Relaxed structures: amorphous Si74Mg21Ge5 oxide

A learned potential made each cell by melting and quenching, and DFT then relaxed it at 0 K.

A cell of the glass, with its volume free (Ge2Mg7O63Si26), relaxed in r2SCAN+rVV10:
98
Lattice="11.292 0 0 0 11.292 0 0 0 11.292" pbc="T T T"
O 7.198 4.587 0.003
Ge 2.4 7.636 0.192
Mg 0.619 10.19 0.332
O 10.039 10.282 0.415
Si 7.18 7.995 0.672
O 0.922 4.5 0.861
Mg 3.919 0.241 1.296
O 3.236 8.75 1.381
Si 6.942 5.086 1.519
O 6.685 6.692 1.501
O 7.812 9.087 1.644
Si 9.003 10.209 1.589
O 8.187 0.318 1.759
O 1.657 6.885 1.791
O 5.57 4.35 1.985
Si 0.992 5.457 2.152
O 5.547 10.873 2.175
O 3.918 2.111 2.285
O 0.945 9.773 2.351
O 8.226 4.722 2.469
Si 6.826 0.425 2.6
O 6.554 2.023 2.64
Si 5.219 2.957 2.757
O 10.797 5.447 2.758
Si 2.509 9.346 2.758
O 9.733 9.96 3.044
O 3.156 10.799 3.059
Mg 3.443 6.754 3.226
O 2.182 5.005 3.272
Si 9.552 4.57 3.369
O 0.154 0.72 3.54
O 10.051 3.017 3.517
Si 11.198 10.376 3.493
Mg 2.985 1.256 3.935
O 2.741 8.369 3.972
Mg 4.952 10.428 4.198
O 7.046 11.07 4.159
O 5.127 3.389 4.346
O 4.984 6.443 4.3
Si 10.5 1.753 4.421
O 4.684 0.936 4.838
O 9.285 0.846 4.903
Si 2.112 4.532 4.853
O 9.36 5.174 4.87
O 0.26 9.712 4.906
O 2.317 2.912 4.956
O 0.615 4.776 5.297
Si 7.799 0.555 5.399
Si 5.446 2.195 5.423
O 7.049 1.959 5.611
O 10.991 7.17 5.569
O 2.104 0.571 5.791
O 11.271 2.169 5.789
O 3.131 5.345 5.759
Si 10.63 5.622 5.779
Si 4.64 6.052 5.79
O 4.459 9.765 6.039
Si 11.121 8.69 6.102
Si 1.547 2.004 6.166
O 6.867 8.593 6.441
O 9.604 9.083 6.53
O 5.607 5.042 6.635
Mg 2.576 10.208 6.633
O 4.514 7.3 6.837
O 7.819 10.969 6.755
O 4.946 2.547 6.915
Si 5.294 8.711 6.93
Si 8.129 9.407 7.085
O 1.034 8.856 7.161
O 10.428 5.174 7.3
O 1.878 2.645 7.603
Si 5.314 3.901 7.728
O 5.342 9.156 8.496
O 3.956 4.078 8.607
O 2.515 10.478 8.649
O 6.601 3.723 8.698
O 8.16 9.033 8.673
Si 2.87 2.9 8.876
Si 10.358 5.529 8.861
O 9.91 7.092 8.925
O 7.327 6.453 8.953
Mg 1.745 8.695 8.957
O 3.541 1.517 9.354
Si 8.436 7.603 9.367
O 9.278 4.527 9.537
Ge 7.557 4.828 9.624
O 0.471 5.429 9.622
Si 3.098 0.046 9.878
Si 4.86 9.113 10.033
O 2.005 3.418 10.124
O 3.498 8.217 10.056
O 4.508 10.664 10.486
Si 1.541 4.838 10.686
O 1.038 8.474 10.76
O 2.692 5.962 10.882
O 8.407 7.61 10.973
O 5.961 8.541 11.053
O 2.222 0.065 11.252

A cell of the glass, with its volume free (Ge2Mg8O64Si26), relaxed in r2SCAN+rVV10:
100
Lattice="11.0153 0 0 0 11.0153 0 0 0 11.0153" pbc="T T T"
Si 3.347 1.535 0.031
O 10.205 6.329 0.108
O 2.699 0.085 0.203
O 6.213 6.439 0.183
Mg 8.21 5.616 0.365
Mg 10.625 8.161 0.378
O 2.44 2.774 0.548
O 1.397 8.741 0.464
Si 2.76 9.491 0.458
O 10.413 1.607 0.628
Si 10.678 4.87 0.571
O 4.821 1.636 0.694
Si 6.08 2.659 0.885
O 3.657 5.178 0.938
O 7.461 1.89 1.003
Mg 8.044 11.005 0.994
Mg 6.782 8.063 1.081
O 9.39 9.391 1.233
O 9.389 4.22 1.339
Si 2.48 4.163 1.386
O 1.078 4.933 1.387
O 6.385 10 1.537
O 8.132 6.905 1.836
O 3.744 9.382 1.755
Mg 9.204 2.303 1.986
O 5.845 3.668 2.174
Si 5.16 9.612 2.486
O 8.947 0.318 2.794
Si 9.541 9.826 2.814
O 2.84 3.733 2.886
O 5.628 8.081 2.921
Si 8.518 7.073 3.374
O 0.036 9.616 3.477
Si 6.134 3.344 3.741
O 8.659 8.683 3.664
O 9.878 6.267 3.761
O 5.785 1.778 3.869
O 4.986 10.392 3.876
O 7.698 3.608 4.032
O 0.443 4.048 4.045
Si 1.951 3.482 4.196
O 7.222 6.535 4.267
Si 5.797 7.299 4.332
O 2.035 1.89 4.471
O 4.425 6.442 4.473
Si 5.661 0.499 4.816
O 5.248 4.097 4.845
Si 10.621 5.252 4.79
Si 0.197 9.76 5.101
O 9.133 1.99 5.313
O 2.716 4.339 5.321
Si 4.118 5.12 5.348
O 1.702 10.368 5.43
O 7.109 0.171 5.463
Si 8.383 3.422 5.545
O 9.885 10.602 5.475
Ge 2.633 0.791 5.674
O 9.499 4.563 5.695
O 5.859 8.261 5.652
O 0.619 6.013 5.776
Si 8.678 0.554 5.874
O 4.437 0.753 5.932
O 0.072 8.463 6.029
O 7.412 3.396 6.763
O 4.118 5.602 6.91
Si 0.327 7.132 6.931
O 2.236 1.462 7.197
Si 6.312 8.084 7.174
O 8.72 0.519 7.481
O 7.251 6.813 7.48
O 9.929 6.693 7.652
O 7.191 9.352 7.736
O 1.503 7.3 7.967
O 5.043 3.443 8.054
Si 3.905 4.521 8.125
O 4.944 8.126 8.134
Mg 5.049 1.471 8.166
O 2.404 3.88 8.255
Si 2.115 2.298 8.549
Si 8.565 6.581 8.481
Mg 7.017 3.706 8.604
Mg 3.166 7.288 8.741
O 4.784 10.716 8.748
Si 8.242 1.089 8.889
O 6.794 1.713 8.964
O 0.803 1.788 9.283
O 8.151 5.288 9.338
Si 4.936 9.308 9.339
Si 7.72 9.286 9.272
O 3.429 1.84 9.441
O 9.253 2.224 9.38
O 4.094 5.597 9.385
O 8.646 7.976 9.483
O 8.303 10.698 9.851
O 3.66 8.746 10.21
O 6.352 8.995 10.153
Si 10.628 2.351 10.264
O 10.997 3.932 10.298
O 5.98 3.789 10.669
Ge 5.019 5.287 10.902

A cell of the glass, with its volume free (GeMg8O64Si27), relaxed in r2SCAN+rVV10:
100
Lattice="11.1549 0 0 0 11.1549 0 0 0 11.1549" pbc="T T T"
Si 6.322 4.425 0.546
Mg 6.738 1.502 0.827
O 2.309 4.083 0.829
O 11.081 5.117 0.785
Mg 6.586 9.46 0.85
O 7.837 11.048 0.851
O 4.895 0.576 1.014
O 8.975 6.655 1.172
O 10.256 9.961 1.312
O 5.742 5.704 1.353
O 6.962 3.311 1.489
O 0.284 7.629 1.488
Si 9.242 0.001 1.61
O 9.899 1.52 1.577
Si 10.483 6.333 1.659
Mg 3.22 9.846 1.793
O 4.916 8.893 1.883
Si 0.135 9.077 2.242
Si 2.795 3.875 2.358
Si 4.597 1.208 2.491
O 3.62 2.487 2.467
O 1.509 9.732 2.565
O 7.261 8.99 2.849
O 3.704 5.112 2.874
Si 5.26 5.573 2.904
O 6.079 1.633 3.035
Si 9.606 1.796 3.18
Si 5.754 8.521 3.219
O 9.031 0.197 3.327
O 1.492 3.822 3.307
O 10.229 6.116 3.252
O 3.946 0.033 3.436
O 8.494 2.9 3.4
Si 6.866 3.008 3.622
O 6.148 4.464 3.64
O 5.554 6.96 3.644
O 10.327 8.768 3.589
O 10.852 2.123 4.125
Mg 8.495 9.565 4.303
Si 10.137 7.316 4.363
Si 0.725 3.282 4.612
O 5.291 9.271 4.579
Si 4.412 10.584 4.957
O 8.738 7.58 5.137
O 6.83 2.729 5.22
O 0.302 7.096 5.288
O 11.142 4.493 5.395
O 1.745 2.642 5.671
O 3.09 10.012 5.72
O 5.201 0.44 5.842
Mg 6.965 1.009 6.079
O 8.078 10.408 6.115
Si 0.461 5.805 6.237
Mg 7.368 6.87 6.376
O 5.749 5.79 6.661
Mg 6.986 3.852 6.777
O 1.899 5.615 6.927
O 0.827 9.825 6.978
Si 2.352 10.423 7.077
O 2.388 0.847 7.319
Si 1.745 2.288 7.252
O 8.204 5.317 7.262
O 7.721 2.132 7.537
O 10.666 6.06 7.483
Si 8.19 9.871 7.628
O 0.24 2.295 7.878
O 7.182 8.572 7.912
O 2.586 3.392 8.082
O 9.654 9.34 8.087
Si 5.27 5.595 8.168
Si 9.432 5.44 8.275
O 5.725 3.974 8.421
Si 2.357 4.976 8.354
Si 0.048 9.531 8.384
O 3 9.892 8.517
O 3.751 5.679 8.656
O 7.705 10.982 8.705
Si 7.988 1.418 8.928
O 9.767 4.034 8.975
O 5.875 6.792 9.113
Si 10.591 2.67 9.238
O 4.488 1.564 9.266
O 0.937 8.406 9.258
O 9.256 6.588 9.412
Si 6.382 8.302 9.377
O 0.602 10.725 9.418
O 9.475 1.541 9.555
Si 5.42 2.782 9.555
O 1.427 5.162 9.678
Si 1.884 9.692 9.763
O 6.906 2.047 10.013
O 5.572 9.515 10.01
Mg 4.307 11.002 10.107
O 0.414 2.924 10.506
O 7.385 5.028 10.628
O 7.395 8.072 10.688
Ge 8.241 6.525 10.791
O 5.114 3.689 10.875
Si 1.029 4.336 11.032
O 2.767 9.991 11.039

A cell of the glass, with its volume free (Ge2Mg7O65Si27), relaxed in r2SCAN+rVV10:
101
Lattice="11.203 0 0 0 11.203 0 0 0 11.203" pbc="T T T"
Si 8.09 5.811 0.059
Si 3.422 0.424 0.167
O 2.402 4.395 0.193
O 3.148 1.972 0.262
Si 11.014 6.796 0.415
O 11.023 8.44 0.381
O 5.012 0.214 0.471
O 7.375 9.175 0.468
O 9.455 6.345 0.703
Si 6.189 1.289 0.905
O 9.472 3.152 0.887
O 7.549 0.415 1.115
O 7.127 5.229 1.25
O 2.285 10.994 1.233
Mg 4.072 3.342 1.255
O 5.668 7.429 1.276
O 0.43 1.835 1.433
O 0.833 6.25 1.451
O 4.465 5.152 1.761
Mg 2.442 5.381 1.926
Si 5.82 5.945 1.928
O 5.568 2.188 2.087
Si 10.339 2.656 2.146
Si 1.192 0.51 2.193
O 11.171 10.766 2.699
O 2.712 3.511 2.752
O 9.498 1.568 2.986
O 10.921 3.874 3.067
O 1.774 1.156 3.538
O 6.119 6.203 3.513
Si 9.963 0.144 3.639
O 8.797 10.202 3.636
O 3.744 7.333 3.903
O 6.124 8.78 3.891
Mg 5.571 2.148 4.024
Si 2.497 2.555 4.012
O 1.45 5.852 4.051
Si 5.366 7.381 4.309
Si 0.476 4.531 4.374
Ge 7.262 9.967 4.409
O 6.417 0.364 4.537
O 3.786 2.04 4.795
Si 2.483 6.867 4.852
O 1.451 3.39 5.022
O 10.444 0.622 5.109
O 6.41 3.17 5.358
O 1.8 8.22 5.433
O 10.581 4.95 5.489
O 5.449 7.138 5.901
O 3.088 6.009 6.076
Si 6.46 0.214 6.239
O 7.384 10.028 6.192
Si 0.109 0.352 6.452
O 0.108 9.93 6.49
Mg 3.473 1.149 6.554
O 1.466 1.161 6.696
Si 7.151 2.981 6.716
O 7.572 1.324 6.814
O 8.476 3.91 6.841
Si 1.247 8.833 6.83
O 5.057 0.182 6.886
Si 9.893 4.64 6.928
Si 4.417 6.415 6.937
O 3.683 2.737 7.627
O 10.851 3.488 7.641
O 5.035 5.103 7.569
O 10.308 0.856 7.715
Mg 1.797 3.223 7.741
O 0.695 7.601 7.707
O 2.313 9.727 7.701
O 9.852 5.994 7.804
O 4.036 7.518 8.041
O 6.333 3.051 8.124
Si 4.828 3.649 8.289
Mg 8.427 0.476 8.372
Si 10.613 2.198 8.65
O 2.214 4.813 8.74
Si 10.722 7.053 8.686
O 9.913 8.406 9.191
Si 2.131 9.927 9.315
O 9.171 2.133 9.442
O 0.758 2.211 9.455
Si 3.92 7.728 9.636
O 0.583 10.202 9.694
O 7.33 10.976 9.682
O 4.468 3.935 9.856
O 3.076 11.097 9.875
Si 3.113 4.903 10.038
O 0.056 6.342 10.032
O 2.579 8.547 10.005
O 8.333 4.624 10.168
O 5.208 8.562 10.152
O 3.783 6.34 10.403
O 7.26 6.923 10.434
Si 10.557 9.373 10.37
Ge 8.322 3.008 10.757
O 9.549 10.512 10.913
O 6.722 2.396 10.984
Mg 1.441 2.761 11.139
Si 7.917 10.569 11.09
Si 6.353 8.057 11.161

A cell of the glass, with its volume free (Ge2Mg7O63Si26), relaxed in r2SCAN+rVV10:
98
Lattice="10.9178 0 0 0 10.9178 0 0 0 10.9178" pbc="T T T"
Ge 3.849 2.504 0.138
O 5.01 3.854 0.063
O 9.595 7.576 0.055
Si 8.61 10.586 0.213
O 1.041 6.265 0.309
O 6.19 1.563 0.365
Si 5.139 5.443 0.447
O 3.711 6.181 0.539
Si 7.594 2.301 0.66
O 8.696 1.127 0.898
Si 2.301 6.179 1.318
O 8.427 9.433 1.338
Si 9.152 7.999 1.59
O 3.318 2.311 1.813
O 5.935 5.465 1.84
O 7.725 3.299 1.91
O 2.186 4.783 2.117
O 8.135 6.913 2.195
O 2.206 7.516 2.219
O 10.499 8.023 2.447
Si 2.729 3.422 2.828
Si 6.868 6.188 2.923
O 1.271 10.025 2.91
Si 1.081 8.473 2.951
Si 8.187 3.504 3.437
O 1.341 2.906 3.606
O 9.777 3.71 3.62
O 6.004 7.308 3.67
O 3.946 3.901 3.787
O 7.472 4.933 3.896
O 7.538 10.383 4.091
Mg 1.408 0.494 4.153
O 7.819 2.175 4.269
Si 0.22 3.736 4.473
O 1.215 7.894 4.474
O 3.025 1.244 4.685
O 0.621 5.279 4.704
Mg 6.892 8.741 4.691
Si 8.18 0.681 4.835
O 9.827 0.468 4.986
O 3.081 6.043 4.982
Mg 4.737 7.171 5.121
Si 1.53 6.52 5.196
Si 3.953 4.604 5.252
O 5.297 5.358 5.641
O 7.83 7.257 5.62
O 0.066 3.01 5.927
Si 3.57 1.864 6.018
O 5.413 8.779 6.01
O 9.868 8.901 5.961
O 5.183 1.732 6.053
Mg 7.18 5.345 6.119
O 1.07 10.567 6.101
O 3.259 3.498 6.209
Si 10.337 10.442 6.268
O 7.55 0.764 6.402
Si 8.93 7.762 6.668
Si 6.542 1.983 6.844
O 7.071 3.481 6.795
O 1.437 6.83 6.76
O 9.774 6.389 7.01
O 3.247 9.4 7.246
O 2.97 1.065 7.314
Si 2.163 10.586 7.364
Si 0.042 3.245 7.534
Si 4.818 9.072 7.485
O 9.762 0.04 7.623
Si 0.303 6.246 7.739
O 0.666 4.696 7.933
O 7.02 5.921 8.063
O 8.341 8.361 8.065
Mg 8.039 10.302 8.119
O 9.464 3.244 8.164
O 4.871 7.652 8.293
O 5.613 10.227 8.34
O 0.871 2.166 8.405
O 6.308 1.837 8.497
O 4.741 4.874 8.543
Mg 6.465 3.859 8.716
Si 5.526 6.23 8.675
O 1.3 10.252 8.673
O 0.309 7.283 8.956
Mg 8.259 6.827 9.367
Ge 5.794 0.604 9.701
Si 9.398 3.796 9.716
O 9.346 5.35 9.784
Si 1.026 2.305 10.031
O 7.389 10.576 10.012
O 4.101 1.005 10.118
Si 0.613 10.337 10.118
O 7.928 3.209 10.239
O 9.904 10.333 10.209
O 6.042 6.319 10.304
O 2.362 3.139 10.366
Si 0.276 7.488 10.534
O 10.608 3.089 10.551
O 1.098 0.835 10.743
O 0.98 8.928 10.87

A cell of the glass, with its volume free (Ge2Mg8O64Si26), relaxed in r2SCAN+rVV10:
100
Lattice="11.1859 0 0 0 11.1859 0 0 0 11.1859" pbc="T T T"
O 4.98 1.913 0.118
O 0.552 4.126 0.094
O 8.347 8.798 0.058
O 4.59 5.638 0.191
O 3.68 8.571 0.204
O 6.619 3.925 0.297
O 5.899 10.017 0.329
Si 7.489 10.089 0.51
Si 8.558 7.291 0.597
O 2.759 2.719 0.746
O 7.068 6.672 0.665
Mg 4.582 3.651 1.008
Si 1.375 3.465 1.339
Si 0.066 0.785 1.468
Mg 2.361 9.49 1.574
O 0.623 10.451 1.555
O 7.599 1.923 1.706
O 0.659 2.214 2.038
O 9.31 7.455 2.044
O 1.232 7.727 2.016
O 7.791 10.429 2.055
Mg 7.271 3.799 2.22
O 1.763 4.796 2.21
O 8.828 4.859 2.345
O 9.888 0.652 2.373
Mg 10.842 8.863 2.359
O 3.469 10.777 2.414
Si 8.269 0.734 2.509
O 5.241 3.484 2.751
Si 1.285 6.293 2.797
Si 9.391 6.108 3.103
O 10.977 6.061 3.439
O 5.729 0.205 3.841
Si 4.178 10.853 3.808
O 2.352 6.553 3.981
O 8.213 0.82 4.159
O 6.577 4.927 4.186
O 10.397 9.235 4.19
O 0.759 0.655 4.26
Si 5.458 3.725 4.314
O 4.201 9.299 4.329
O 8.524 6.574 4.406
Mg 10.217 0.033 4.492
O 5.97 7.423 4.822
O 3.414 0.666 4.855
Si 6.69 0.925 4.939
O 6.279 2.504 4.978
O 1.955 2.877 5.008
Si 7.049 6.241 5.002
Si 1.914 1.233 5.157
O 4.22 4.224 5.211
Si 4.814 8.372 5.476
Si 2.131 6.802 5.562
Si 10.752 8.761 5.693
O 0.758 7.658 5.823
Si 2.786 3.923 5.908
O 3.515 7.492 6.079
O 2.001 5.317 6.21
O 6.856 0.299 6.349
O 11.094 10.192 6.425
O 9.347 8.385 6.458
O 7.071 5.808 6.561
O 1.66 0.872 6.747
O 5.28 9.163 6.77
O 3.015 3.175 7.319
Si 1.144 10.676 7.442
O 2.169 9.528 7.658
Mg 5.856 10.776 7.787
Si 7.479 6.204 8.046
Mg 3.79 8.655 7.966
Si 8.882 8.691 7.981
O 8.994 5.684 8.337
O 7.531 7.819 8.272
O 8.505 10.208 8.379
Si 2.261 2.915 8.699
O 0.668 2.56 8.831
O 0.419 11.109 8.843
O 10.087 8.064 8.894
O 6.796 1.035 9.032
O 9.472 1.454 9.016
O 4 7.058 8.986
O 6.482 5.523 9.123
Si 8.251 0.409 9.184
O 0.252 5.738 9.16
O 4.733 9.941 9.198
Si 10.037 6.484 9.282
Si 11.037 1.292 9.455
O 3.035 1.739 9.477
O 2.456 4.322 9.5
Si 1.281 5.14 10.233
Ge 3.57 6.934 10.594
O 8.182 0.111 10.836
Ge 6.289 5.485 10.834
O 9.509 6.427 10.821
Si 4.462 9.921 10.752
Si 3.498 1.479 10.996
Mg 6.833 1.938 10.965
O 1.974 6.376 11.02
O 11.078 1.177 11.072
O 3.318 11.051 11.139
